Relaxed structures: P42/nmc HfO2(101) on P-3m1 Mg3Nb6O11(10-10)

2 cells of HfO2(101) on 1 of Mg3Nb6O11(10-10), with [10-1] along [1-210]; the film is strained by +4.4% and −3.7% in the plane and +0.0% along its normal. The learned potential PET-MAD placed the film on the substrate, for up to three pairs of terminations. DFT then relaxed up to 6 Å on each side of the interface, with the rest of the substrate held and the rest of the film rigid, and the same atoms of each slab alone.

The interface (28 Hf, 15 Mg, 30 Nb and 111 O atoms), relaxed in r2SCAN+rVV10:
184
Lattice="6.0312 0 0 0 7.4452 0 0 0 60.48" pbc="T T F"
O 4.824 3.696 7.033
Nb 5.971 2.555 8.021
O 3 5.991 7.954
O 0.068 6.155 8.109
Mg 3.034 0.416 8.16
Nb 4.674 4.863 8.686
O 1.443 1.285 8.758
O 4.641 1.26 8.814
Nb 1.466 4.984 8.874
O 3.043 3.733 9.604
Mg 0.011 0.005 9.674
Nb 1.42 2.619 10.414
Nb 4.659 2.612 10.428
O 4.619 6.17 10.436
O 1.441 6.153 10.501
O 0.022 1.3 11.266
O 3.03 1.413 11.348
Nb 6.011 4.863 11.251
Mg 3.067 6.892 11.42
O 1.503 3.713 12.242
O 4.513 3.724 12.235
Mg 0 0.567 13.124
O 0 6.053 13.124
O 3.016 6.161 13.234
Nb 3.016 2.581 13.252
O 1.603 1.284 14.05
O 4.428 1.284 14.05
Nb 1.618 4.864 14.058
Nb 4.413 4.864 14.058
Mg 3.016 0 14.865
O 0 3.723 14.865
Nb 1.618 2.581 15.672
Nb 4.413 2.581 15.672
O 1.603 6.161 15.681
O 4.428 6.161 15.681
O 3.016 1.284 16.496
Nb 3.016 4.864 16.479
O 0 1.393 16.606
Mg 0 6.878 16.606
O 1.508 3.723 17.477
O 4.523 3.723 17.477
Mg 3.016 0.567 18.347
O 3.016 6.053 18.347
Nb 0 2.581 18.475
O 0 6.161 18.457
O 1.413 1.284 19.273
O 4.619 1.284 19.273
Nb 1.398 4.864 19.282
Nb 4.634 4.864 19.282
Mg 0 0 20.088
O 3.016 3.723 20.088
Nb 1.398 2.581 20.895
Nb 4.634 2.581 20.895
O 1.413 6.161 20.904
O 4.619 6.161 20.904
O 0 1.284 21.719
Nb 0 4.864 21.702
O 3.016 1.393 21.829
Mg 3.016 6.878 21.829
O 1.508 3.723 22.7
O 4.523 3.723 22.7
Mg 0 0.567 23.571
O 0 6.053 23.571
Nb 3.016 2.581 23.698
O 3.016 6.161 23.68
O 1.603 1.284 24.496
O 4.428 1.284 24.496
Nb 1.618 4.864 24.505
Nb 4.413 4.864 24.505
Mg 3.016 0 25.312
O 0 3.723 25.312
Nb 1.618 2.581 26.118
Nb 4.413 2.581 26.118
O 1.603 6.161 26.127
O 4.428 6.161 26.127
O 3.016 1.284 26.943
Nb 3.016 4.864 26.925
O 0 1.393 27.053
Mg 0 6.878 27.053
O 1.511 3.72 27.928
O 4.528 3.714 27.929
Mg 3.016 0.574 28.774
O 2.997 6.045 28.803
Nb 0.021 2.571 28.935
O 6.012 6.144 28.901
O 1.444 1.294 29.744
O 4.614 1.277 29.712
Nb 1.383 4.853 29.744
Nb 4.616 4.854 29.731
Mg 6.009 0.003 30.516
O 3.01 3.711 30.539
O 1.35 6.167 31.32
Nb 1.405 2.61 31.429
Nb 4.663 2.589 31.362
O 4.551 6.163 31.369
O 0.039 1.27 32.087
Mg 2.911 7.013 32.099
Nb 5.975 4.846 32.165
O 3.151 1.476 32.565
O 4.534 3.655 33.125
O 1.417 3.727 33.191
O 2.364 6.769 33.977
O 5.743 5.693 34.336
Hf 3.801 2.002 34.453
O 5.837 1.846 34.567
Hf 0.632 0.061 34.844
Hf 0.487 3.72 35.013
Hf 3.724 5.703 35.087
O 4.387 0.144 35.483
O 2.09 1.902 35.559
O 4.393 3.738 35.606
O 1.904 5.054 35.867
O 0.685 7.319 36.807
O 0.471 3.323 37.038
O 4.024 5.67 37.181
O 3.998 1.889 37.527
Hf 1.901 1.868 37.727
Hf 4.728 3.793 37.844
Hf 4.847 0.109 37.873
Hf 1.857 5.607 37.862
O 2.604 3.746 38.417
O 2.657 7.396 38.426
O 0.162 1.505 38.746
O 0.013 5.487 38.659
O 4.795 3.64 39.903
O 4.795 7.362 39.903
O 2.155 1.777 40.174
O 2.155 5.5 40.174
Hf 6.015 1.781 40.755
Hf 2.943 3.64 40.78
Hf 6.015 5.503 40.755
Hf 2.943 7.363 40.78
O 0.767 3.643 41.367
O 0.767 7.365 41.367
O 4.161 1.772 41.632
O 4.161 5.495 41.632
O 2.843 3.64 42.833
O 2.843 7.362 42.833
O 0.203 1.777 43.105
O 0.203 5.5 43.105
Hf 4.063 1.781 43.685
Hf 0.991 3.64 43.71
Hf 4.063 5.503 43.685
Hf 0.991 7.363 43.71
O 4.846 3.643 44.297
O 4.846 7.365 44.297
O 2.209 1.772 44.562
O 2.209 5.495 44.562
O 0.891 3.64 45.764
O 0.891 7.362 45.764
O 4.282 1.777 46.035
O 4.282 5.5 46.035
Hf 2.111 1.781 46.616
Hf 5.07 3.64 46.64
Hf 2.111 5.503 46.616
Hf 5.07 7.363 46.64
O 2.894 3.643 47.227
O 2.894 7.365 47.227
O 0.257 1.772 47.493
O 0.257 5.495 47.493
O 4.989 3.492 48.684
O 4.989 7.214 48.684
O 2.396 1.863 48.97
O 2.396 5.586 48.97
Hf 3.175 0.048 49.558
Hf 0.233 1.966 49.566
Hf 3.175 3.771 49.558
Hf 0.233 5.689 49.566
O 1.021 0.073 50.155
O 1.021 3.796 50.155
O 4.483 1.526 50.485
O 4.483 5.248 50.485
O 3.09 3.339 51.554
O 3.09 7.061 51.554
O 0.551 1.954 51.825
O 0.551 5.677 51.825
Hf 1.292 0.184 52.398
Hf 1.292 3.907 52.398
Hf 4.35 1.886 52.502
Hf 4.35 5.609 52.502
O 5.275 0.011 53.107
O 5.275 3.733 53.107
O 2.607 1.402 53.401
O 2.607 5.124 53.401

The strained slab of P42/nmc HfO2(101) alone (28 Hf and 56 O atoms), relaxed in r2SCAN+rVV10:
84
Lattice="6.0312 0 0 0 7.4452 0 0 0 33.6" pbc="T T F"
O 2.447 0.295 7.113
O 2.446 4.021 7.113
O 5.813 1.682 7.4
O 5.813 5.405 7.401
Hf 0.705 3.522 8.004
Hf 0.706 7.244 8.004
Hf 3.77 1.51 8.105
Hf 3.769 5.234 8.105
O 4.509 3.461 8.678
O 4.51 7.183 8.679
O 1.97 2.086 8.95
O 1.969 5.808 8.952
O 0.579 0.168 10.018
O 0.579 3.888 10.019
O 4.035 1.621 10.342
O 4.036 5.344 10.343
Hf 1.884 1.653 10.942
Hf 4.827 3.454 10.933
Hf 1.885 5.375 10.944
Hf 4.827 7.178 10.934
O 2.666 3.556 11.531
O 2.666 7.279 11.53
O 0.064 1.912 11.81
O 0.065 5.636 11.81
O 4.802 3.64 13.006
O 4.802 7.363 13.006
O 2.162 1.777 13.277
O 2.162 5.5 13.277
Hf 6.022 1.781 13.858
Hf 2.95 3.64 13.883
Hf 6.022 5.503 13.858
Hf 2.95 7.363 13.883
O 0.774 3.643 14.469
O 0.774 7.366 14.469
O 4.168 1.772 14.735
O 4.168 5.495 14.735
O 2.85 3.64 15.936
O 2.85 7.363 15.936
O 0.21 1.777 16.207
O 0.21 5.5 16.207
Hf 4.07 1.781 16.788
Hf 0.998 3.64 16.813
Hf 4.07 5.503 16.788
Hf 0.998 7.363 16.813
O 4.853 3.643 17.4
O 4.853 7.366 17.4
O 2.216 1.772 17.665
O 2.216 5.495 17.665
O 0.898 3.64 18.867
O 0.898 7.363 18.867
O 4.289 1.777 19.138
O 4.289 5.5 19.138
Hf 2.118 1.781 19.718
Hf 5.077 3.64 19.743
Hf 2.118 5.503 19.718
Hf 5.077 7.363 19.743
O 2.901 3.643 20.33
O 2.901 7.366 20.33
O 0.264 1.772 20.596
O 0.264 5.495 20.596
O 4.996 3.492 21.787
O 4.996 7.214 21.787
O 2.403 1.864 22.073
O 2.403 5.586 22.073
Hf 3.182 0.048 22.66
Hf 0.24 1.966 22.669
Hf 3.182 3.771 22.66
Hf 0.24 5.689 22.669
O 1.028 0.073 23.258
O 1.028 3.796 23.258
O 4.49 1.526 23.588
O 4.49 5.248 23.588
O 3.097 3.339 24.657
O 3.097 7.061 24.657
O 0.558 1.954 24.928
O 0.558 5.677 24.928
Hf 1.299 0.184 25.501
Hf 1.299 3.907 25.501
Hf 4.357 1.887 25.605
Hf 4.357 5.609 25.605
O 5.282 0.011 26.21
O 5.282 3.733 26.21
O 2.614 1.402 26.504
O 2.614 5.124 26.504
